Relaxed crystal structures

ScInO3 (R-3), relaxed in r2SCANh:
{"group": "R-3", "cell": {"a": 5.404, "c": 14.372}, "sites": [["Sc", "6c", 0, 0, 0.1456], ["In", "6c", 0, 0, 0.3579], ["O", "18f", 0.0078, 0.3026, 0.7518]]}

Sc15In16AsO48 (R3), relaxed in r2SCANh:
{"group": "R3", "cell": {"a": 10.802, "c": 28.883}, "sites": [["Sc", "3a", 0, 0, 0], ["Sc", "3a", 0, 0, 0.1463], ["Sc", "3a", 0, 0, 0.4997], ["Sc", "9b", 0.0004, 0.4987, 0.6457], ["Sc", "9b", 0.001, 0.4993, 0.5002], ["Sc", "9b", 0.1641, 0.8296, 0.3344], ["Sc", "9b", 0.1662, 0.8312, 0.4783], ["In", "3a", 0, 0, 0.2525], ["In", "3a", 0, 0, 0.394], ["In", "3a", 0, 0, 0.7488], ["In", "3a", 0, 0, 0.8939], ["In", "9b", 0.0022, 0.503, 0.893], ["In", "9b", 0.1655, 0.8318, 0.584], ["In", "9b", 0.1662, 0.3343, 0.0849], ["In", "9b", 0.1684, 0.8314, 0.7287], ["As", "3a", 0, 0, 0.6397], ["O", "9b", 0.0023, 0.1513, 0.9486], ["O", "9b", 0.0029, 0.6507, 0.9489], ["O", "9b", 0.0059, 0.1524, 0.4482], ["O", "9b", 0.0166, 0.186, 0.7832], ["O", "9b", 0.0174, 0.1897, 0.2816], ["O", "9b", 0.0169, 0.3363, 0.0296], ["O", "9b", 0.0173, 0.6819, 0.7841], ["O", "9b", 0.0191, 0.3353, 0.5306], ["O", "9b", 0.0186, 0.8367, 0.5299], ["O", "9b", 0.0215, 0.8397, 0.0305], ["O", "9b", 0.1517, 0.1447, 0.1977], ["O", "9b", 0.1625, 0.6815, 0.5305], ["O", "9b", 0.165, 0.6839, 0.0297], ["O", "9b", 0.1683, 0.1578, 0.703], ["O", "9b", 0.1687, 0.0179, 0.6131], ["O", "9b", 0.1698, 0.4853, 0.7826]]}

PrSc15In16O48 (R3), relaxed in r2SCANh:
{"group": "R3", "cell": {"a": 10.87, "c": 28.739}, "sites": [["Pr", "3a", 0, 0, 0], ["Sc", "3a", 0, 0, 0.1351], ["Sc", "3a", 0, 0, 0.4896], ["Sc", "3a", 0, 0, 0.6351], ["Sc", "9b", 0.0002, 0.5014, 0.9893], ["Sc", "9b", 0.0008, 0.4987, 0.4897], ["Sc", "9b", 0.0007, 0.5013, 0.1357], ["Sc", "9b", 0.168, 0.3407, 0.9671], ["In", "3a", 0, 0, 0.2404], ["In", "3a", 0, 0, 0.3832], ["In", "3a", 0, 0, 0.742], ["In", "3a", 0, 0, 0.8849], ["In", "9b", 0.0092, 0.506, 0.384], ["In", "9b", 0.1658, 0.337, 0.0745], ["In", "9b", 0.1658, 0.832, 0.5747], ["In", "9b", 0.1667, 0.3344, 0.2162], ["O", "9b", 0.0027, 0.3542, 0.9371], ["O", "9b", 0.0033, 0.8523, 0.4383], ["O", "9b", 0.0062, 0.3532, 0.4394], ["O", "9b", 0.0096, 0.8502, 0.9366], ["O", "9b", 0.0157, 0.83, 0.772], ["O", "9b", 0.0168, 0.6806, 0.5189], ["O", "9b", 0.017, 0.8315, 0.2705], ["O", "9b", 0.0179, 0.2098, 0.0197], ["O", "9b", 0.0198, 0.6847, 0.019], ["O", "9b", 0.0206, 0.1819, 0.5197], ["O", "9b", 0.1512, 0.0036, 0.1856], ["O", "9b", 0.1515, 0.0093, 0.687], ["O", "9b", 0.1637, 0.4809, 0.5198], ["O", "9b", 0.1655, 0.4878, 0.0187], ["O", "9b", 0.1702, 0.6852, 0.2715], ["O", "9b", 0.1742, 0.6856, 0.7684]]}

LuSc16In15O48 (R3), relaxed in r2SCANh:
{"group": "R3", "cell": {"a": 10.815, "c": 28.777}, "sites": [["Lu", "3a", 0, 0, 0], ["Sc", "3a", 0, 0, 0.1076], ["Sc", "3a", 0, 0, 0.2525], ["Sc", "3a", 0, 0, 0.607], ["Sc", "3a", 0, 0, 0.7527], ["Sc", "9b", 0.0001, 0.4992, 0.2528], ["Sc", "9b", 0.0004, 0.4998, 0.1071], ["Sc", "9b", 0.0006, 0.5009, 0.7527], ["Sc", "9b", 0.167, 0.3348, 0.9401], ["In", "3a", 0, 0, 0.3588], ["In", "3a", 0, 0, 0.501], ["In", "3a", 0, 0, 0.8585], ["In", "9b", 0.0001, 0.5003, 0.0009], ["In", "9b", 0.0001, 0.5, 0.5009], ["In", "9b", 0.0017, 0.5005, 0.359], ["In", "9b", 0.1665, 0.8328, 0.192], ["O", "9b", 0.0025, 0.8517, 0.0563], ["O", "9b", 0.0034, 0.3523, 0.5554], ["O", "9b", 0.0043, 0.3527, 0.0558], ["O", "9b", 0.0041, 0.8526, 0.5558], ["O", "9b", 0.0153, 0.8293, 0.3891], ["O", "9b", 0.0152, 0.8299, 0.8893], ["O", "9b", 0.0186, 0.1808, 0.6375], ["O", "9b", 0.019, 0.6814, 0.1374], ["O", "9b", 0.0195, 0.1823, 0.1374], ["O", "9b", 0.0201, 0.6819, 0.6376], ["O", "9b", 0.1504, 0.003, 0.3038], ["O", "9b", 0.1513, 0.0038, 0.8039], ["O", "9b", 0.1584, 0.477, 0.6369], ["O", "9b", 0.1632, 0.4808, 0.1372], ["O", "9b", 0.1706, 0.6858, 0.889], ["O", "9b", 0.1711, 0.6865, 0.3892]]}

Sc15In16SbO48 (R3), relaxed in r2SCANh:
{"group": "R3", "cell": {"a": 10.856, "c": 28.704}, "sites": [["Sc", "3a", 0, 0, 0], ["Sc", "3a", 0, 0, 0.1455], ["Sc", "3a", 0, 0, 0.5012], ["Sc", "9b", 0.0007, 0.4993, 0.1457], ["Sc", "9b", 0.006, 0.5006, 0.0005], ["Sc", "9b", 0.1664, 0.8324, 0.8332], ["Sc", "9b", 0.1658, 0.8324, 0.9791], ["In", "3a", 0, 0, 0.2517], ["In", "3a", 0, 0, 0.3948], ["In", "3a", 0, 0, 0.7528], ["In", "3a", 0, 0, 0.8936], ["In", "9b", 0.0003, 0.5008, 0.7524], ["In", "9b", 0.0018, 0.4985, 0.8942], ["In", "9b", 0.1662, 0.3335, 0.727], ["In", "9b", 0.1676, 0.829, 0.5849], ["Sb", "3a", 0, 0, 0.6429], ["O", "9b", 0.0028, 0.1504, 0.4497], ["O", "9b", 0.0035, 0.6498, 0.9493], ["O", "9b", 0.0054, 0.652, 0.4485], ["O", "9b", 0.0073, 0.1513, 0.9485], ["O", "9b", 0.0118, 0.1799, 0.283], ["O", "9b", 0.0153, 0.1861, 0.7817], ["O", "9b", 0.018, 0.8362, 0.0303], ["O", "9b", 0.019, 0.8372, 0.5315], ["O", "9b", 0.0198, 0.3391, 0.5294], ["O", "9b", 0.0217, 0.3374, 0.0315], ["O", "9b", 0.1457, 0.4611, 0.2832], ["O", "9b", 0.151, 0.1455, 0.6966], ["O", "9b", 0.1511, 0.1483, 0.1967], ["O", "9b", 0.1633, 0.682, 0.5299], ["O", "9b", 0.1637, 0.6826, 0.0312], ["O", "9b", 0.1712, 0.4849, 0.7821]]}

Sc15In16GaO48 (R3), relaxed in r2SCANh:
{"group": "R3", "cell": {"a": 10.785, "c": 28.705}, "sites": [["Sc", "3a", 0, 0, 0], ["Sc", "3a", 0, 0, 0.1456], ["Sc", "3a", 0, 0, 0.5], ["Sc", "9b", 0.0005, 0.4998, 0.5001], ["Sc", "9b", 0.1665, 0.3337, 0.979], ["Sc", "9b", 0.1665, 0.833, 0.4791], ["Sc", "9b", 0.168, 0.8306, 0.3332], ["In", "3a", 0, 0, 0.2518], ["In", "3a", 0, 0, 0.3936], ["In", "3a", 0, 0, 0.7509], ["In", "3a", 0, 0, 0.894], ["In", "9b", 0.0003, 0.4993, 0.3936], ["In", "9b", 0.0031, 0.5013, 0.2524], ["In", "9b", 0.1661, 0.832, 0.2272], ["In", "9b", 0.1663, 0.8326, 0.085], ["Ga", "3a", 0, 0, 0.6459], ["O", "9b", 0, 0.8542, 0.6956], ["O", "9b", 0.0026, 0.1514, 0.9489], ["O", "9b", 0.0039, 0.1514, 0.4487], ["O", "9b", 0.0049, 0.6511, 0.4484], ["O", "9b", 0.0045, 0.6515, 0.9486], ["O", "9b", 0.0148, 0.1855, 0.782], ["O", "9b", 0.0171, 0.1886, 0.2818], ["O", "9b", 0.0191, 0.3364, 0.5308], ["O", "9b", 0.0192, 0.837, 0.0302], ["O", "9b", 0.0192, 0.8368, 0.5299], ["O", "9b", 0.0197, 0.3383, 0.0301], ["O", "9b", 0.1516, 0.1472, 0.1969], ["O", "9b", 0.1615, 0.6808, 0.0301], ["O", "9b", 0.1624, 0.6819, 0.5305], ["O", "9b", 0.1701, 0.4846, 0.782], ["O", "9b", 0.172, 0.0178, 0.6163]]}

Sc16In15AlO48 (R3), relaxed in r2SCANh:
{"group": "R3", "cell": {"a": 10.767, "c": 28.631}, "sites": [["Sc", "3a", 0, 0, 0], ["Sc", "3a", 0, 0, 0.1449], ["Sc", "3a", 0, 0, 0.4985], ["Sc", "3a", 0, 0, 0.6458], ["Sc", "9b", 0.0014, 0.4999, 0.1448], ["Sc", "9b", 0.0064, 0.502, 0.0012], ["Sc", "9b", 0.1651, 0.8307, 0.9789], ["Sc", "9b", 0.166, 0.8322, 0.8331], ["In", "3a", 0, 0, 0.2518], ["In", "3a", 0, 0, 0.7516], ["In", "3a", 0, 0, 0.8934], ["In", "9b", 0.0009, 0.4999, 0.2517], ["In", "9b", 0.1666, 0.3335, 0.2274], ["In", "9b", 0.1668, 0.3342, 0.7271], ["In", "9b", 0.1696, 0.8286, 0.0845], ["Al", "3a", 0, 0, 0.3959], ["O", "9b", 0.0026, 0.3515, 0.4483], ["O", "9b", 0.0041, 0.8524, 0.9486], ["O", "9b", 0.0054, 0.3533, 0.9495], ["O", "9b", 0.0118, 0.8646, 0.4448], ["O", "9b", 0.015, 0.8289, 0.7819], ["O", "9b", 0.0159, 0.8289, 0.2813], ["O", "9b", 0.0183, 0.1813, 0.5295], ["O", "9b", 0.0181, 0.6819, 0.0298], ["O", "9b", 0.0192, 0.684, 0.5294], ["O", "9b", 0.0217, 0.1856, 0.0299], ["O", "9b", 0.1515, 0.0043, 0.1967], ["O", "9b", 0.154, 0.0061, 0.6972], ["O", "9b", 0.1619, 0.4801, 0.5301], ["O", "9b", 0.1654, 0.0146, 0.3651], ["O", "9b", 0.1676, 0.683, 0.7816], ["O", "9b", 0.1702, 0.6862, 0.2823]]}

BiSc16In15O48 (R3), relaxed in r2SCANh:
{"group": "R3", "cell": {"a": 10.844, "c": 28.777}, "sites": [["Bi", "3a", 0, 0, 0], ["Sc", "3a", 0, 0, 0.1104], ["Sc", "3a", 0, 0, 0.255], ["Sc", "3a", 0, 0, 0.6096], ["Sc", "3a", 0, 0, 0.756], ["Sc", "9b", 0.0006, 0.4999, 0.11], ["Sc", "9b", 0.0017, 0.4988, 0.2556], ["Sc", "9b", 0.1665, 0.833, 0.0888], ["Sc", "9b", 0.1687, 0.8307, 0.9426], ["In", "3a", 0, 0, 0.3615], ["In", "3a", 0, 0, 0.5037], ["In", "3a", 0, 0, 0.8616], ["In", "9b", 0, 0.4996, 0.5035], ["In", "9b", 0.0002, 0.5006, 0.0036], ["In", "9b", 0.0056, 0.5016, 0.3621], ["In", "9b", 0.1663, 0.8324, 0.1946], ["O", "9b", 0.0027, 0.352, 0.5575], ["O", "9b", 0.0042, 0.8526, 0.5582], ["O", "9b", 0.0045, 0.3539, 0.059], ["O", "9b", 0.0151, 0.8292, 0.3918], ["O", "9b", 0.0147, 0.8309, 0.8933], ["O", "9b", 0.0165, 0.1771, 0.6404], ["O", "9b", 0.0185, 0.6811, 0.1403], ["O", "9b", 0.0198, 0.1824, 0.14], ["O", "9b", 0.0211, 0.6824, 0.6405], ["O", "9b", 0.142, 0.4611, 0.6404], ["O", "9b", 0.1483, 0.0011, 0.3063], ["O", "9b", 0.1513, 0.004, 0.807], ["O", "9b", 0.1517, 0.1514, 0.0597], ["O", "9b", 0.1638, 0.481, 0.1398], ["O", "9b", 0.1708, 0.6858, 0.8913], ["O", "9b", 0.172, 0.6874, 0.3924]]}

LaSc15In16O48 (R3), relaxed in r2SCANh:
{"group": "R3", "cell": {"a": 10.875, "c": 28.73}, "sites": [["La", "3a", 0, 0, 0], ["Sc", "3a", 0, 0, 0.1333], ["Sc", "3a", 0, 0, 0.488], ["Sc", "3a", 0, 0, 0.6334], ["Sc", "9b", 0.0002, 0.5014, 0.9876], ["Sc", "9b", 0.0012, 0.4986, 0.4881], ["Sc", "9b", 0.0008, 0.5015, 0.1341], ["Sc", "9b", 0.1682, 0.3411, 0.9653], ["In", "3a", 0, 0, 0.2387], ["In", "3a", 0, 0, 0.3816], ["In", "3a", 0, 0, 0.7404], ["In", "3a", 0, 0, 0.8837], ["In", "9b", 0.0098, 0.5065, 0.3823], ["In", "9b", 0.1657, 0.3374, 0.0728], ["In", "9b", 0.1657, 0.832, 0.5731], ["In", "9b", 0.1667, 0.3344, 0.2145], ["O", "9b", 0.0027, 0.3544, 0.9353], ["O", "9b", 0.0032, 0.8523, 0.4367], ["O", "9b", 0.0064, 0.3533, 0.4378], ["O", "9b", 0.0098, 0.8496, 0.935], ["O", "9b", 0.0157, 0.83, 0.7704], ["O", "9b", 0.0175, 0.2112, 0.0179], ["O", "9b", 0.0166, 0.6805, 0.5171], ["O", "9b", 0.0172, 0.8316, 0.2688], ["O", "9b", 0.02, 0.6849, 0.0173], ["O", "9b", 0.0206, 0.1819, 0.5181], ["O", "9b", 0.1512, 0.0036, 0.1838], ["O", "9b", 0.1515, 0.0095, 0.6853], ["O", "9b", 0.1639, 0.481, 0.5183], ["O", "9b", 0.1657, 0.4882, 0.017], ["O", "9b", 0.1702, 0.6852, 0.2699], ["O", "9b", 0.1744, 0.6854, 0.7664]]}

Sc15In16SbO48 (R3), no spin, relaxed in r2SCANh:
{"group": "R3", "cell": {"a": 10.856, "c": 28.704}, "sites": [["Sc", "3a", 0, 0, 0], ["Sc", "3a", 0, 0, 0.1455], ["Sc", "3a", 0, 0, 0.5012], ["Sc", "9b", 0.0007, 0.4993, 0.1457], ["Sc", "9b", 0.006, 0.5006, 0.0005], ["Sc", "9b", 0.1664, 0.8324, 0.8332], ["Sc", "9b", 0.1658, 0.8324, 0.9791], ["In", "3a", 0, 0, 0.2517], ["In", "3a", 0, 0, 0.3948], ["In", "3a", 0, 0, 0.7528], ["In", "3a", 0, 0, 0.8936], ["In", "9b", 0.0003, 0.5008, 0.7524], ["In", "9b", 0.0018, 0.4985, 0.8942], ["In", "9b", 0.1662, 0.3335, 0.727], ["In", "9b", 0.1676, 0.829, 0.5849], ["Sb", "3a", 0, 0, 0.6429], ["O", "9b", 0.0028, 0.1504, 0.4497], ["O", "9b", 0.0035, 0.6498, 0.9493], ["O", "9b", 0.0054, 0.652, 0.4485], ["O", "9b", 0.0073, 0.1513, 0.9485], ["O", "9b", 0.0118, 0.1799, 0.283], ["O", "9b", 0.0153, 0.1861, 0.7817], ["O", "9b", 0.018, 0.8362, 0.0303], ["O", "9b", 0.019, 0.8372, 0.5315], ["O", "9b", 0.0198, 0.3391, 0.5294], ["O", "9b", 0.0217, 0.3374, 0.0315], ["O", "9b", 0.1457, 0.4611, 0.2832], ["O", "9b", 0.151, 0.1455, 0.6966], ["O", "9b", 0.1511, 0.1483, 0.1967], ["O", "9b", 0.1633, 0.682, 0.5299], ["O", "9b", 0.1637, 0.6826, 0.0312], ["O", "9b", 0.1712, 0.4849, 0.7821]]}
